Relaxed surfaces of W3SbSe5 (Cm)

Miller indices refer to the conventional cell with roughly a = 52.3 Å, b = 3.3 Å, c = 17.4 Å, beta = 157.8°. A slab's termination, or an adsorbate's site, needn't be the most stable one. Unless it was free, the lattice is the bulk crystal's, which may come from another functional.

A (001) slab (6 Sb, 30 Se and 18 W atoms, net moment 0.7 μB), relaxed in r2SCAN+rVV10 with the first 18 atoms held:
54
Lattice="3.3221 0 0 1.6611 26.0684 0 0 0 25.381" pbc="T T F"
Se 3.322 25.481 10.813
Se 3.322 2.323 10.976
Se 1.661 5.214 10.984
Se 1.661 10.855 10.956
Se 1.661 22.644 10.991
Se 3.322 13.67 11.074
Se 3.322 19.767 11.162
Sb 3.322 8.066 11.37
Sb 1.661 16.641 11.392
Sb 1.661 15.293 13.989
Se 3.322 23.827 14.236
Se 3.322 0.644 14.29
Se 3.322 12.148 14.3
Se 3.322 18.176 14.272
Se 1.661 21.001 14.29
Se 1.661 3.54 14.354
Se 1.661 9.288 14.484
Se 3.322 6.439 14.584
Sb 3.322 25.535 7.203
Se 3.322 2.379 7.634
Se 3.322 8.041 7.618
Se 1.661 5.211 7.671
Se 1.661 10.936 7.673
Se 3.322 13.832 7.738
Se 1.661 22.454 7.68
Se 3.322 19.573 7.856
Se 1.661 16.737 7.958
W 1.661 24.458 9.232
W 1.661 1.398 9.262
W 3.322 4.254 9.333
W 1.661 7.155 9.305
W 3.322 9.894 9.29
W 1.661 12.819 9.365
W 3.322 21.592 9.39
W 3.322 15.641 9.513
W 1.661 18.72 9.572
W 3.322 14.16 15.816
W 1.661 17.211 15.897
W 1.661 22.94 15.927
W 3.322 25.67 15.913
W 3.322 2.54 15.989
W 1.661 11.295 16.012
W 3.322 20.04 15.95
W 1.661 5.377 16.13
W 3.322 8.417 16.183
Se 1.661 15.187 17.428
Se 3.322 0.579 17.576
Se 3.322 12.343 17.607
Se 3.322 18.099 17.592
Se 1.661 20.993 17.599
Se 1.661 3.408 17.695
Se 1.661 9.46 17.784
Sb 3.322 23.848 18.008
Sb 3.322 6.461 18.178

A (91-3) slab (15 Sb, 75 Se and 45 W atoms, net moment 0.4 μB), relaxed in r2SCAN+rVV10 with the first 54 atoms held:
135
Lattice="13.2064 0 0 -0.4712 15.1685 0 0 0 29.0947" pbc="T T F"
W 5.196 1.096 11.943
W 8 2.801 11.917
W 3.66 7.641 11.928
W 1.83 14.604 11.948
W 10.958 4.616 12.001
W 0.709 6.114 11.96
W 6.661 9.446 12.026
W 9.404 11.235 12.006
W 12.27 12.993 12.028
Se 7.527 0.437 12.704
Se 10.339 2.268 12.731
Se 0.058 3.777 12.68
Se 3.011 5.309 12.65
Sb 6.188 6.885 12.736
Sb 1.528 11.916 12.682
Se 4.182 13.916 12.706
Se 8.969 8.872 12.811
Se 11.728 10.628 12.785
Se 2.991 1.585 13.099
Se 5.809 3.258 13.066
Sb 8.538 5.181 13.093
Se 1.511 8.209 13.139
Se 4.406 9.791 13.103
Se 7.175 11.674 13.132
Se 10.024 13.414 13.139
Se -0.335 15.142 13.141
Se 11.771 6.696 13.179
W 6.746 1.671 14.778
W 12.662 4.984 14.821
W 2.407 6.511 14.789
W 0.577 13.474 14.809
W 3.471 15.135 14.805
W 9.705 3.486 14.863
W 5.407 8.316 14.888
W 8.15 10.104 14.868
W 11.016 11.863 14.889
Se 12.011 2.647 15.542
Se 1.758 4.179 15.512
Sb 0.275 10.785 15.543
Se 9.086 1.138 15.592
Sb 4.934 5.755 15.597
Se 10.474 9.497 15.646
Se 2.929 12.785 15.568
Se 5.803 14.475 15.566
Se 7.715 7.742 15.672
Se 4.555 2.127 15.927
Se 1.738 0.455 15.961
Sb 7.285 4.051 15.954
Se 10.518 5.565 16.04
Se 0.257 7.079 16
Se 3.153 8.66 15.965
Se 5.921 10.544 15.993
Se 8.771 12.284 16
Se 11.618 14.012 16.002
Se 6.177 2.527 6.887
Sb 12.543 6.144 6.917
Se 1.705 7.783 6.936
Se 10.347 12.584 6.947
Se 6.28 9.915 7.338
Se 1.521 15.037 7.324
Sb 9.825 6.562 8.218
W 6.4 2.265 9.111
W 1.799 7.236 9.181
W 10.595 12.423 9.179
W 3.327 0.394 9.319
W 12.208 5.701 9.436
W 5.228 9.018 9.362
W 7.589 10.466 9.371
W 0.495 14.189 9.44
Se 4.288 6.623 9.622
Se 8.837 1.904 9.651
Se 5.358 15.061 9.716
W 9.61 4.44 9.838
Se 1.39 4.895 9.786
Se 10.068 10.036 9.8
Se -0.272 11.777 9.792
Se 11.754 3.302 9.907
Sb 7.586 7.838 9.992
Sb 2.794 12.912 9.96
Se 7.054 4.487 10.148
Se 4.168 2.672 10.161
Se 2.798 9.355 10.193
Se 8.345 12.782 10.206
Se 11.279 14.587 10.182
Se 12.938 7.913 10.383
Se 1.304 1.221 10.486
Se 5.548 11.161 10.541
W 1.142 5.435 17.646
W 5.56 0.55 17.662
W 8.477 2.318 17.692
W 11.437 3.859 17.707
W 6.896 8.949 17.746
W 9.726 10.695 17.726
W 12.564 12.386 17.67
W 2.207 14.007 17.668
W 4.12 7.209 17.757
Se 1.708 11.591 18.318
Se 10.809 1.437 18.384
Se 0.571 3.025 18.352
Sb 3.666 4.557 18.428
Se 9.265 8.264 18.435
Se 4.561 13.362 18.424
Se 7.473 15.042 18.406
Se 6.435 6.519 18.531
Sb 12.25 9.695 18.469
Se 1.834 7.63 18.827
Se -0.023 14.572 18.801
Se 3.404 0.976 18.883
Se 12.183 5.988 18.911
Se 4.637 9.5 18.855
Se 7.509 11.137 18.919
Se 10.338 12.891 18.883
Sb 6.126 2.958 18.999
Se 9.239 4.449 18.958
W 0.808 12.793 20.249
W 7.615 1.302 20.347
W 9.809 2.517 20.302
W -0.052 4.252 20.348
W 5.419 7.772 20.343
W 3.061 6.233 20.382
W 8.445 9.402 20.396
W 11.617 11.449 20.37
W 3.514 14.286 20.563
Se 3.121 12.019 21.241
Sb 2.395 3.809 21.527
Sb 10.944 9.027 21.511
Se 11.973 2.718 21.679
Se 7.489 7.663 21.74
Se 1.485 14.935 21.671
Se 5.354 15.162 21.715
Se 0.916 5.962 21.92
Se 9.438 11.134 21.922
Se 3.982 7.504 22.245
Se -0.346 12.145 22.307
Se 8.881 1.579 22.382

A (91-2) slab (15 Sb, 75 Se and 45 W atoms, net moment 1.9 μB), relaxed in r2SCAN+rVV10 with the first 45 atoms held:
135
Lattice="14.7837 0 0 -3.0338 14.1077 0 0 0 28.6198" pbc="T T F"
Sb 2.028 10.416 11.737
Se -0.783 8.616 11.829
Se 2.351 2.36 11.927
Se 5.27 3.982 11.907
Se 8.187 5.589 11.886
Se 11.11 7.073 11.869
Se 5.29 11.855 11.949
Se 14.288 0.598 11.995
Se 8.294 13.248 11.987
Se 3.637 7.569 12.819
Se 6.624 8.954 12.845
Se 6.792 1.256 12.93
Se 12.595 4.285 12.867
Se 0.752 5.857 12.862
Se 9.635 10.368 12.887
Sb 9.851 2.416 13.004
Se 0.92 13.74 13.005
Sb -1.938 11.865 13.065
W -0.319 7.761 14.149
W 8.627 4.642 14.189
W 11.587 6.185 14.197
W 2.697 9.48 14.196
W 5.712 10.858 14.241
W 2.849 1.529 14.27
W 5.782 3.173 14.26
W 8.722 12.266 14.282
W 11.775 13.981 14.354
Sb 0.162 10.405 14.486
Se 6.321 5.579 14.634
Se 9.244 7.063 14.617
Se 12.134 8.606 14.577
Se 12.422 0.588 14.743
Se 0.485 2.35 14.675
Se 3.404 3.972 14.655
Se 3.423 11.845 14.698
Se 6.428 13.238 14.736
Se 10.729 4.275 15.615
Se -1.114 5.846 15.61
Se 1.771 7.559 15.568
Se 4.758 8.944 15.593
Se 7.768 10.357 15.635
Se 4.925 1.246 15.678
Sb 7.985 2.406 15.752
Sb 10.979 11.854 15.813
Se -0.946 13.73 15.753
Se 9.648 2.791 6.619
Se 0.872 5.413 6.714
Se 4.361 1.748 7.322
Se 10.415 12.889 7.408
Sb -0.25 12.244 7.475
Sb 12.136 2.602 7.558
Se 5.779 7.366 8.118
W 0.533 6.104 8.83
Sb 3.776 10.817 8.82
W 9.46 3.371 8.912
Se 13.018 7.116 9.015
Se 1.235 8.549 8.988
W 3.6 0.199 9.063
Se 6.934 4.076 9.077
Se 9.831 5.812 9.083
W -2.639 12.58 9.11
W 5.892 1.791 9.231
W 12.091 4.8 9.163
W 3.77 8.146 9.24
W 9.588 11.484 9.24
Se 7.097 11.99 9.156
Se 1.166 0.9 9.307
W 6.066 9.507 9.261
Se 8.542 9.158 9.831
Se 8.348 1.29 9.869
Se 2.758 5.899 10.049
Se -0.365 4.206 10.128
Se 11.609 10.381 10.119
Sb -0.16 11.809 10.229
Se 2.651 13.659 10.226
Sb 11.527 2.18 10.299
W 10.515 4.658 11.371
W -1.319 6.199 11.44
W 1.541 7.767 11.406
W 4.632 9.476 11.368
W 4.729 1.551 11.528
W 7.632 3.171 11.492
W 7.573 10.895 11.513
W 10.537 12.254 11.501
W -1.146 14.019 11.543
W 9.74 6.181 16.933
W 12.629 7.768 16.941
W 1.01 1.53 17.044
W 3.891 3.091 17.013
W 6.768 4.657 16.962
W 0.825 9.443 16.97
W 3.864 10.853 16.973
W 6.89 12.3 17.066
W 9.888 13.961 17.119
Se 7.373 7.082 17.315
Se 10.285 8.619 17.344
Sb -1.715 10.456 17.27
Se 10.516 0.651 17.408
Se 13.407 2.367 17.374
Se 1.544 4.037 17.432
Se 4.391 5.579 17.395
Se 1.554 11.826 17.382
Se 4.571 13.255 17.455
Se 8.885 4.233 18.314
Se -0.051 7.467 18.343
Se 2.924 8.911 18.318
Se 3.135 1.06 18.441
Se 11.823 5.802 18.351
Se 5.954 10.341 18.373
Se -2.776 13.678 18.485
Sb 6.204 2.417 18.622
Sb 9.15 11.734 18.68
W 2.397 3.072 19.494
W 4.883 4.472 19.498
W 7.798 6.108 19.534
W 13.842 1.411 19.607
W 10.632 7.616 19.599
W -1.017 9.388 19.596
W 2.042 10.851 19.637
W 8.096 13.996 19.646
W 4.94 12.198 19.668
Se 8.36 8.512 20.083
Se 11.535 2.267 20.154
Se 2.733 13.219 20.189
Se -0.262 11.673 20.3
Sb 11.278 10.126 20.54
Se 0.237 3.207 20.729
Se 5.835 6.277 20.905
Se 9.74 5.765 21.064
Se 4.086 10.36 21.064
Se 12.591 7.812 21.213
Se 0.964 9.155 21.159
Se 6.335 13.393 21.246
Se 10.103 13.775 21.203
Se 3.693 3.605 21.452

A (60-1) slab (12 Sb, 60 Se and 36 W atoms, net moment 0.5 μB), relaxed in r2SCAN+rVV10 with the first 42 atoms held:
108
Lattice="6.6443 0 0 1.6611 29.1075 0 0 0 27.1177" pbc="T T F"
Se 3.322 5.095 11.251
Se 6.644 5.095 11.251
Se 3.322 24.4 11.368
Se 6.644 24.4 11.368
Se 1.661 14.796 11.542
Se 4.983 14.796 11.542
Sb 1.661 2.793 13.01
Sb 4.983 2.793 13.01
W 1.661 5.501 13.097
W 4.983 5.501 13.097
Se 1.661 22.252 13.298
Se 4.983 22.252 13.298
W 1.661 24.746 13.259
W 4.983 24.746 13.259
W 3.322 15.336 13.375
W 6.644 15.336 13.375
Se 3.322 12.781 13.559
Se 6.644 12.781 13.559
Se 3.322 7.31 13.727
Se 6.644 7.31 13.727
Se 1.661 17.187 13.819
Se 4.983 17.187 13.819
Se 3.322 26.586 13.82
Se 6.644 26.586 13.82
W 3.322 3.216 15.115
W 6.644 3.216 15.115
W 3.322 22.754 15.138
W 6.644 22.754 15.138
Se 3.322 20.223 15.265
Se 6.644 20.223 15.265
Se 3.322 0.706 15.384
Se 6.644 0.706 15.384
Se 1.661 10.505 15.367
Se 4.983 10.505 15.367
W 1.661 13.043 15.438
W 4.983 13.043 15.438
Se 1.661 5.07 15.594
Se 4.983 5.07 15.594
Sb 1.661 24.83 16.026
Sb 4.983 24.83 16.026
Sb 3.322 15.059 16.12
Sb 6.644 15.059 16.12
Se 6.67 9.931 7.744
Se 4.984 0.192 7.846
Se 4.983 19.581 7.907
Se 1.661 20.969 8.708
Sb 3.297 11.95 8.852
Se 4.965 7.232 9.286
Se 1.689 7.278 9.275
Sb 6.355 11.956 9.256
Se 3.292 16.709 9.391
Se 6.674 16.709 9.392
W 3.078 19.125 9.425
W 6.888 19.124 9.424
Se 1.679 26.513 9.369
Se 4.967 26.514 9.369
W 4.664 9.642 9.53
W 2.006 9.7 9.542
W 1.998 28.928 9.625
W 4.647 28.928 9.625
Sb 4.986 2.055 9.652
Sb 1.662 2.226 9.775
W 3.315 7.642 11.241
W 6.654 7.655 11.218
W 1.662 17.315 11.297
W 4.983 17.312 11.26
W 3.323 26.915 11.325
W 6.644 26.924 11.3
Se 3.345 19.222 11.798
Se 6.621 19.222 11.798
Se 1.656 9.517 11.906
Se 4.978 9.488 11.902
Se 1.668 28.752 11.997
Se 4.977 28.752 11.997
Se 3.322 8.249 16.967
W 1.661 20.656 17.125
W 4.983 20.656 17.124
W 4.983 1.211 17.231
Se 1.661 18.104 17.205
Se 4.984 18.104 17.205
Se 3.322 27.785 17.199
W 1.661 1.205 17.274
W 3.322 10.754 17.313
W 6.644 10.786 17.261
Se 6.644 8.146 17.401
Se 3.353 3.085 17.645
Se 6.613 3.085 17.645
Se 6.644 27.729 17.644
Se 3.322 22.475 17.682
Se 6.644 22.475 17.682
Se 1.633 12.604 17.907
Se 5.011 12.604 17.907
W 1.944 8.801 18.96
W 4.7 8.801 18.96
W 3.323 18.563 19.046
W 6.645 18.564 19.047
W 1.942 28.535 19.125
W 4.703 28.535 19.125
Se 1.662 20.359 19.68
Se 4.984 20.359 19.68
Se 1.661 1.391 19.79
Se 3.322 10.677 19.847
Se 4.983 0.951 19.857
Se 6.644 10.229 19.85
Se 3.322 7.196 20.231
Sb 1.66 16.805 20.46
Sb 4.983 16.803 20.459
Se 3.322 27.112 20.594

A (31-2) slab (15 Sb, 75 Se and 45 W atoms, net moment 4.7 μB), relaxed in r2SCAN+rVV10 with the first 47 atoms held:
135
Lattice="12.3425 0 0 8.7086 16.1631 0 0 0 28.901" pbc="T T F"
Sb 7.057 4.28 12.117
Sb 8.856 15.101 12.109
Se 14.807 6.157 12.274
Se 9.345 11.476 12.291
Se 7.933 0.657 12.358
W 6.486 7.007 12.424
W 13.514 12.513 12.36
W 12.102 1.581 12.491
Se 2.229 1.531 12.903
Se 9.003 6.858 12.899
Se 15.982 12.214 12.911
Sb 11.372 13.998 13.117
Se 4.617 8.52 13.208
Se 10.137 2.894 13.372
W 14.143 3.98 13.388
W 8.689 9.318 13.396
W 15.784 14.685 13.419
Se 4.287 3.901 13.819
Se 11.184 9.192 13.854
Se 18.247 14.416 13.953
Se 5.228 0.08 14.181
Se 12.205 5.387 14.22
Se 6.777 10.777 14.203
W 3.973 6.376 14.306
W 10.795 11.651 14.339
W 9.339 0.719 14.463
Se 13.299 11.645 14.732
Sb 12.043 0.544 14.982
Sb 6.61 5.886 14.991
Se 14.36 7.763 15.147
Se 7.486 2.264 15.232
Se 8.898 13.082 15.164
W 13.067 14.12 15.233
W 6.039 8.613 15.298
W 11.655 3.188 15.364
Se 1.782 3.137 15.777
Se 8.556 8.465 15.772
Se 15.535 13.82 15.784
Sb 10.925 15.605 15.99
Se 16.513 10.127 16.081
Se 9.69 4.501 16.245
W 6.628 0.128 16.292
W 13.696 5.586 16.261
W 8.242 10.924 16.269
Se 3.84 5.508 16.692
Se 10.737 10.799 16.727
Se 17.8 16.022 16.826
Se 4.587 1.614 6.541
Se 18.619 12.347 6.605
Se 11.655 6.835 6.685
Sb 12.772 10.313 7.3
Se 5.816 4.875 7.529
Se 19.811 15.612 7.567
W 2.803 1.144 8.042
W 9.747 6.526 8.069
W 16.778 11.961 8.056
Se 13.013 2.243 8.404
Se 7.633 7.656 8.373
Se 14.688 13.138 8.41
Sb 9.06 13.782 8.495
Sb 7.295 3.066 8.586
W 4.443 2.946 8.68
Se 14.063 8.581 8.683
W 11.434 8.267 8.755
W 18.519 13.652 8.762
Se 2.826 4.614 9.386
Se 9.779 9.943 9.362
Se 16.95 15.35 9.5
W 0.143 0.078 9.699
W 13.97 10.998 9.687
W 7.012 5.569 9.764
Se 16.494 10.581 10.019
Se 9.548 5.225 10.091
Sb 11.789 12.481 10.141
Se 11.366 16.001 10.06
Se 5.015 6.918 10.343
Se 10.508 1.364 10.499
W 2.188 2.384 10.545
W 9.105 7.754 10.568
W 16.156 13.135 10.584
Se 4.732 2.211 10.969
Se 18.699 12.82 11.036
Se 11.654 7.573 11.063
Se 14.319 14.673 11.347
Se 12.618 3.8 11.377
W 4.394 4.735 11.442
Se 7.194 9.201 11.363
W 11.296 10.085 11.449
W 18.493 15.323 11.581
Se 13.775 10 11.942
Se 4.814 1.62 17.142
Se 11.781 7.01 17.087
Se 18.721 12.436 17.062
W 15.815 7.997 17.243
W 10.358 13.242 17.245
W 8.808 2.346 17.351
Se 12.875 13.113 17.548
Sb 6.071 7.459 17.827
Sb 11.433 2.042 17.876
W 5.652 10.274 18.143
W 12.836 15.548 18.211
W 11.16 4.856 18.251
Se 13.842 9.372 18.277
Se 8.496 14.697 18.274
Sb 1.938 1.15 18.441
Se 6.99 3.839 18.362
Se 13.669 4.734 18.623
Se 8.191 10.041 18.606
Se 15.287 15.329 18.638
Se 16.068 11.803 18.748
Se 9.161 6.261 18.859
W 13.165 7.107 19.202
W 7.717 12.415 19.179
W 6.165 1.574 19.251
Se 15.662 7.091 19.703
Se 10.235 12.442 19.72
Se 8.676 1.539 19.83
W 15.813 9.608 19.895
W 10.412 14.998 19.941
Se 4.179 3.017 20.118
W 8.913 4.083 20.058
Se 11.286 8.335 20.305
Se 18.334 13.782 20.334
Sb 11.54 3.207 20.544
Se 12.781 14.406 20.456
W 3.549 0.687 20.591
Sb 6.093 8.777 20.555
W 10.776 5.911 20.743
W 17.511 11.403 20.735
Se 5.86 0.736 21.594
Se 13.055 5.951 21.579
Se 7.472 11.219 21.551
Se 1.474 0.206 21.93
Se 15.575 10.738 22.087
Se 8.971 5.071 22.271

A (91-2) slab (15 Sb, 75 Se and 45 W atoms), relaxed in r2SCAN+rVV10 with the first 45 atoms held:
135
Lattice="14.7837 0 0 -3.0338 14.1077 0 0 0 28.5451" pbc="T T F"
Sb 11.36 10.467 11.737
Se 8.548 8.667 11.829
Se 11.683 2.411 11.927
Se -0.182 4.033 11.907
Se 2.735 5.64 11.886
Se 5.658 7.124 11.869
Se -0.162 11.906 11.949
Se 8.836 0.649 11.995
Se 2.843 13.299 11.987
Se 12.969 7.62 12.819
Se 1.172 9.005 12.845
Se 1.34 1.307 12.93
Se 7.143 4.336 12.867
Se 10.084 5.908 12.862
Se 4.183 10.419 12.887
Sb 4.399 2.467 13.004
Se 10.252 13.791 13.005
Sb 7.394 11.916 13.065
W 9.013 7.812 14.149
W 3.176 4.693 14.189
W 6.135 6.236 14.197
W 12.029 9.531 14.196
W 0.26 10.909 14.241
W 12.181 1.58 14.27
W 0.331 3.224 14.26
W 3.27 12.317 14.282
W 6.323 14.032 14.354
Sb 9.494 10.456 14.486
Se 0.869 5.63 14.634
Se 3.792 7.114 14.617
Se 6.682 8.657 14.577
Se 6.97 0.639 14.743
Se 9.816 2.401 14.675
Se 12.735 4.023 14.655
Se -2.029 11.896 14.698
Se 0.976 13.289 14.736
Se 5.277 4.326 15.615
Se 8.217 5.897 15.61
Se 11.103 7.61 15.568
Se -0.694 8.995 15.593
Se 2.317 10.408 15.635
Se 14.257 1.297 15.678
Sb 2.533 2.457 15.752
Sb 5.527 11.905 15.813
Se 8.385 13.781 15.753
Se 1.288 0.865 6.694
Se 10.064 5.298 6.691
Sb 8.768 12.144 7.408
Se 4.753 13.144 7.485
Sb 6.183 2.519 7.553
Se 0.095 7.182 8.693
W 0.931 1.571 8.801
W 9.761 6.077 8.784
Se 10.501 8.508 8.941
Sb -1.639 10.778 8.887
Se 1.631 3.973 9.043
Se 7.483 7.093 9.02
W 6.657 12.864 8.989
Se 13.39 2.424 9.104
W 4.094 3.413 9.109
W 6.605 4.729 9.115
Se 4.388 5.855 9.063
Se 1.595 11.979 9.132
W 12.5 0.035 9.212
Se 10.226 1.134 9.186
W 0.602 9.472 9.339
W 4.093 11.633 9.276
W 12.884 8.176 9.814
Se 3.114 9.249 9.802
Se 6.17 10.55 10
Se 3.1 1.259 10.074
Se 11.903 5.79 10.08
Se -2.93 13.738 10.115
Se 8.892 4.22 10.155
Sb 9.053 11.583 10.176
Sb 6.245 2.214 10.356
W 5.076 4.688 11.359
W 10.739 7.716 11.394
W 14.011 1.592 11.519
W 2.181 3.218 11.506
W 7.985 6.243 11.461
W -0.662 9.645 11.466
W 2.123 10.952 11.508
W 5.086 12.319 11.522
W 8.21 14.091 11.463
W 4.293 6.222 16.93
W 7.18 7.813 16.939
W 10.339 1.572 17.033
W 13.212 3.177 17.014
W 1.327 4.688 16.966
W 10.16 9.497 16.967
W -1.571 10.915 16.977
W 1.46 12.357 17.061
W 4.438 14.028 17.108
Se 10.842 4.074 17.345
Se 1.931 7.114 17.319
Sb 7.619 10.493 17.296
Se 7.945 2.431 17.372
Se -1.037 5.674 17.375
Se 4.831 8.651 17.364
Se 10.898 11.877 17.41
Se 5.05 0.747 17.461
Se -0.86 13.318 17.459
Se 3.435 4.26 18.323
Se 9.289 7.507 18.33
Se 12.265 8.96 18.304
Se 6.375 5.849 18.352
Se 0.533 10.404 18.376
Se 12.454 1.194 18.461
Se 6.539 13.7 18.52
Sb 0.669 2.511 18.73
Sb 3.746 11.765 18.723
W 8.289 1.386 19.524
W 11.605 3.23 19.473
W -0.657 4.614 19.488
W 2.307 6.103 19.535
W 5.157 7.633 19.625
W 8.328 9.407 19.617
W 2.821 14.045 19.557
W 11.39 10.875 19.656
W -0.492 12.247 19.666
Se 2.877 8.498 20.122
Se -2.682 13.252 20.228
Se 9.088 11.68 20.349
Se 9.194 3.698 20.481
Sb 5.827 10.126 20.555
Se 4.306 5.757 21.045
Se -1.352 10.372 21.046
Se 0.537 6.084 21.136
Se 10.333 9.138 21.148
Se 6.559 1.557 21.219
Se 10.249 1.779 21.224
Se 7.157 7.816 21.217
Se 1.118 13.161 21.197
Se 12.441 4.619 21.257

A (91-3) slab (15 Sb, 75 Se and 45 W atoms, net moment 1.9 μB), relaxed in r2SCAN+rVV10 with the first 45 atoms held:
135
Lattice="13.2064 0 0 -0.4712 15.1685 0 0 0 27.4477" pbc="T T F"
Se 6.752 4.976 11.414
Se 9.569 6.649 11.38
Sb 12.299 8.572 11.408
Se 8.167 13.182 11.418
Se 10.935 15.065 11.447
Se 1.05 1.637 11.454
Se 3.897 3.365 11.455
Se 2.325 10.087 11.494
Se 5.271 11.6 11.454
W 4.808 1.696 13.124
W 7.703 3.357 13.12
W 10.507 5.062 13.093
W 3.216 8.375 13.136
W 6.167 9.902 13.104
W 2.041 0.085 13.204
W 0.259 6.877 13.177
W 9.168 11.707 13.203
W 11.911 13.495 13.182
Se 5.518 7.57 13.827
Se 7.16 1.008 13.882
Se 10.035 2.698 13.881
Se 12.846 4.529 13.907
Se 2.566 6.038 13.856
Sb 8.695 9.146 13.912
Sb 4.035 14.177 13.858
Se 11.476 11.133 13.987
Se 1.029 12.888 13.961
Se 8.316 5.518 14.242
Se 13.003 0.507 14.315
Se 2.644 2.234 14.317
Se 5.498 3.846 14.275
Sb 11.046 7.442 14.269
Se 4.018 10.47 14.315
Se 6.914 12.051 14.28
Se 9.682 13.935 14.308
Se 1.072 8.956 14.355
W 3.555 0.566 15.985
W 6.449 2.227 15.981
W 9.253 3.931 15.954
W 12.212 5.746 16.039
W 1.963 7.245 15.998
W 4.914 8.772 15.965
W 10.658 12.365 16.044
W 7.914 10.577 16.064
W 0.317 14.123 16.065
Se 11.349 7.027 6.591
Se 2.762 2.191 6.851
Sb 7.169 0.686 7.008
Sb 11.663 10.884 7.049
Se 2.312 5.98 7.097
Se 4.065 14.312 7.191
Se 12.869 3.979 7.364
Se 8.546 8.969 7.49
W 2.581 0.145 8.108
W 10.879 5.142 8.052
Se 8.28 5.481 8.147
Sb 0.323 9.142 8.127
Se 13.142 0.38 8.231
W 4.803 1.534 8.23
W 7.348 3.016 8.216
W -0.018 6.36 8.184
W 2.697 8.078 8.151
Se 3.975 10.429 8.177
Se 9.664 13.72 8.18
Se 9.877 2.755 8.346
Se 5.144 7.541 8.349
Se 5.1 4.021 8.394
Se 6.908 12.163 8.365
W 9.254 11.223 8.496
Se 1.349 12.943 8.506
W 6.497 9.75 8.57
W 12.011 13.098 8.619
W 9.06 4.365 10.338
W 11.764 6.077 10.345
W 6.142 2.816 10.447
W 1.647 7.954 10.398
W 4.408 9.228 10.37
W 0.325 14.565 10.417
W 3.355 1.116 10.531
W 10.331 12.718 10.506
W 7.516 11.006 10.574
Sb 5.863 0.087 10.694
Se 0.966 5.56 10.919
Se 6.83 8.566 10.888
Sb 10.01 10.097 10.946
Se 12.766 12.186 11.004
Se 8.468 2.037 11.113
Se 11.38 3.732 11.116
Se 3.836 6.959 11.149
Se 2.522 13.888 11.275
Se 11.618 3.328 16.649
Se 1.328 4.876 16.649
Se 4.289 6.386 16.605
Sb 7.439 7.854 16.564
Se 8.805 1.537 16.664
Se 10.274 9.943 16.665
Sb 2.816 13.022 16.749
Se 5.46 15.024 16.683
Se -0.196 11.729 16.805
Se 4.229 2.742 17.097
Se 1.375 1.143 17.171
Se 7.09 4.398 17.154
Se -0.193 7.84 17.194
Se 2.762 9.368 17.194
Se 5.661 10.914 17.202
Se 8.449 12.746 17.247
Se 11.268 14.579 17.159
Sb 9.867 6.366 17.372
W 5.237 1.132 18.738
W 8.025 2.691 18.736
W 0.701 6.083 18.75
W 3.64 7.569 18.676
W 6.788 9.282 18.695
W 1.954 14.661 18.719
W 11.122 4.461 18.795
W 9.553 11.029 18.77
W 12.121 12.905 18.818
Se 9.121 8.555 19.37
Se 7.515 0.438 19.603
Se 0.123 3.757 19.632
Se 2.979 5.359 19.606
Se 11.794 10.48 19.607
Se 4.187 14.022 19.629
Sb 6.044 6.869 19.797
Se 10.278 2.314 19.869
Se 5.9 3.195 19.995
Se 3.152 1.48 20.073
Se 11.848 6.5 20.077
Se 1.583 8.006 20.092
Se 10.072 13.201 20.082
Se -0.114 14.774 20.23
Se 4.781 9.158 20.291
Se 7.607 10.98 20.309
Sb 1.206 12.502 20.266
Sb 8.997 4.524 20.544
